Relaxed structures: Pd2Al with Ag on 3 of 16 Pd sites

The cell and atoms relaxed within their starting symmetry. The learned potential PET-MAD chose the sites of any additives.

The crystal (Ag3Al8Pd13), relaxed in r2SCAN:
{"group": "Cm", "cell": {"a": 10.899, "b": 8.238, "c": 9.466, "beta": 123.98}, "sites": [["Ag", "2a", 0.245, 0, 0.7855], ["Ag", "4b", 0.0051, 0.2498, 0.2138], ["Al", "2a", 0.2341, 0.5, 0.3987], ["Al", "2a", 0.2366, 0, 0.4022], ["Al", "2a", 0.3127, 0.5, 0.104], ["Al", "2a", 0.3178, 0, 0.1172], ["Al", "4b", 0.0228, 0.2529, 0.6035], ["Al", "4b", 0.4257, 0.2578, 0.8828], ["Pd", "2a", 0.0115, 0, 0.431], ["Pd", "2a", 0.0147, 0.5, 0.4354], ["Pd", "2a", 0.0632, 0.5, 0.0622], ["Pd", "2a", 0.0694, 0, 0.0682], ["Pd", "2a", 0.2496, 0.5, 0.7943], ["Pd", "2a", 0.4572, 0.5, 0.7074], ["Pd", "2a", 0.4599, 0, 0.713], ["Pd", "4b", 0.1779, 0.247, 0.9345], ["Pd", "4b", 0.2394, 0.2505, 0.5652], ["Pd", "4b", 0.2932, 0.2507, 0.2906]]}
